Relaxed point defects in Cu2ZnSnS4 (I-42m)

Each is one defect in a periodic cell, named by the atoms that it adds and removes. Nearby atoms may have rearranged, and its site needn't be the most stable one. Unless it was free, the lattice is the bulk crystal's, which may come from another functional.

Ag in place of one Cu atom (AgCu11S24Sn6Zn6, charge -2), loosely relaxed in r2SCAN:
48
Lattice="2.702 -8.1061 -5.4275 2.702 8.1061 -5.4275 8.1061 -2.702 5.4275" pbc="T T T"
Cu 5.41 -2.663 -8.17
Cu 8.132 -0.027 -8.105
S 3.878 -3.841 -6.978
S 6.793 -1.384 -6.846
S 3.895 1.288 -6.748
Sn 5.441 -5.365 -5.654
Zn 8.078 -2.714 -5.371
Sn 5.394 -0.027 -5.381
Zn 2.658 2.672 -5.309
S 4.144 -6.925 -4.113
S 12.253 -3.975 -4.076
S 6.812 -4.003 -3.953
S 4 -1.436 -3.993
S 9.428 -1.363 -3.988
S 6.822 1.422 -4.04
S 4.037 4.029 -3.964
Cu 10.812 -2.732 -2.799
Ag 2.748 -5.427 -2.718
Cu 8.102 -5.415 -2.733
Cu 5.466 -2.663 -2.726
Cu 2.727 -0.009 -2.727
Cu 8.131 0.051 -2.733
Cu 5.444 2.707 -2.724
Cu 10.78 2.712 -2.658
Cu 8.105 5.402 -2.691
S 9.644 -4.226 -1.583
S 9.489 -9.47 -1.451
S 6.7 -6.691 -1.453
S 1.36 -1.346 -1.47
S 6.605 -1.111 -1.539
S 4.247 1.192 -1.535
S 9.513 1.298 -1.387
S 6.706 4.105 -1.407
S 4.221 -3.961 -1.325
Sn 8.104 -2.702 -0.162
Zn 0.053 0.015 -0.077
Sn 8.09 -8.084 -0.035
Zn 10.796 -5.366 -0.019
Sn 2.725 -2.659 0.048
Zn 5.41 0.009 0.014
Sn 8.096 2.697 0.014
Zn 5.479 -5.354 0.06
S 9.39 -6.609 1.361
S 6.701 1.297 1.421
S 6.695 -4.108 1.537
S 4.129 -1.297 1.487
S 9.505 -1.298 1.534
Cu 8.092 0.013 2.711

Ag in place of one Cu atom (AgCu31S64Sn16Zn16), relaxed in r2SCAN:
128
Lattice="10.8081 10.8081 0 -10.8081 10.8081 0 0 10.8081 10.8551" pbc="T T T"
Sn -2.704 8.093 0.004
Zn -5.403 10.801 0.001
Zn 0 10.801 0.006
Sn -2.705 13.499 0.005
Sn 2.704 13.5 0.005
Zn -5.405 16.207 -0.001
Zn 0.001 16.207 0.004
Zn 5.402 16.208 0
Sn 2.702 18.906 0.001
S -1.425 4.216 1.34
S -9.392 11.995 1.338
S -4.122 6.729 1.445
S 1.303 6.715 1.431
S -6.7 9.482 1.439
S -1.314 9.493 1.444
S 4.089 9.502 1.439
S -4.103 12.117 1.448
S 1.305 12.119 1.447
S 6.707 12.124 1.437
S -6.72 14.898 1.436
S -1.317 14.901 1.442
S 4.09 14.902 1.443
S -4.099 17.52 1.442
S 1.303 17.525 1.445
S -1.316 20.305 1.423
Cu 2.747 5.447 2.687
Cu 0.002 8.097 2.714
Cu 5.403 8.104 2.697
Cu -2.7 10.803 2.714
Cu 2.704 10.805 2.717
Cu 8.064 10.759 2.677
Cu -5.411 13.503 2.718
Cu -0.002 13.508 2.715
Cu 5.406 13.51 2.718
Cu -2.703 16.206 2.716
Cu 2.701 16.208 2.713
Cu 8.064 16.246 2.749
Cu -0.008 18.915 2.71
Cu 5.401 18.912 2.731
Cu 2.743 21.571 2.746
Ag -0.005 24.305 2.72
S -1.381 6.795 3.998
S -4.006 9.419 3.987
S 1.398 9.415 3.985
S -6.789 12.199 4.003
S -1.384 12.197 3.989
S 4.023 12.198 3.99
S -4.012 14.821 3.986
S 1.395 14.823 3.985
S 6.799 14.82 4
S -6.772 17.624 3.993
S -1.387 17.604 3.987
S 4.015 17.601 3.991
S -4.022 20.204 3.988
S 1.39 20.224 3.991
S -9.29 14.931 4.085
S -1.516 22.894 4.098
Sn 0 10.794 5.426
Zn -2.704 13.505 5.423
Zn 2.701 13.503 5.424
Sn -5.405 16.205 5.431
Sn -0.003 16.204 5.425
Sn 5.399 16.206 5.433
Zn -8.104 18.911 5.432
Zn -2.703 18.907 5.43
Zn 2.7 18.909 5.428
Zn 8.104 18.91 5.429
Sn -5.402 21.605 5.43
Sn 5.405 21.602 5.433
Sn -0.004 21.585 5.46
Zn -2.731 24.32 5.478
Zn 2.731 24.312 5.471
Sn 0.007 27.03 5.458
S -1.402 9.417 6.871
S -4.018 12.199 6.865
S 1.386 12.196 6.863
S -6.784 14.828 6.898
S -1.402 14.823 6.866
S 4.002 14.822 6.87
S -9.417 17.622 6.889
S -4.02 17.605 6.867
S 1.386 17.603 6.865
S 6.79 17.603 6.869
S -6.799 20.224 6.871
S -1.404 20.204 6.894
S 4.003 20.223 6.872
S -4.038 23.001 6.896
S 1.382 23.01 6.877
S -1.391 25.629 6.886
Cu 2.704 10.806 8.137
Cu -0.002 13.506 8.128
Cu 5.401 13.523 8.144
Cu -2.708 16.211 8.138
Cu 2.698 16.211 8.14
Cu 8.102 16.211 8.145
Cu -5.401 18.912 8.144
Cu 0.017 18.912 8.143
Cu 5.403 18.909 8.141
Cu 10.793 18.91 8.141
Cu 2.7 21.613 8.143
Cu 8.1 21.612 8.138
Cu 5.407 24.3 8.143
Cu -2.704 21.61 8.15
Cu 0.004 24.314 8.158
Cu 2.703 27.023 8.151
S -1.309 12.124 9.401
S -4.106 14.905 9.398
S 1.314 14.896 9.406
S -6.708 17.528 9.417
S -1.311 17.542 9.389
S 4.098 17.522 9.411
S -9.484 20.286 9.391
S -4.086 20.302 9.422
S 1.319 20.307 9.419
S 6.719 20.304 9.414
S -6.692 22.923 9.396
S -1.306 22.925 9.42
S 4.097 22.926 9.413
S -4.086 25.71 9.419
S 1.322 25.711 9.423
S -1.306 28.329 9.415
Zn -0.005 10.777 10.807
Sn -2.721 13.508 10.828
Sn 2.72 13.498 10.826
Zn 0.003 16.235 10.813
Sn 2.707 18.908 10.853
Zn 5.404 21.611 10.852
Sn -2.707 29.709 10.851
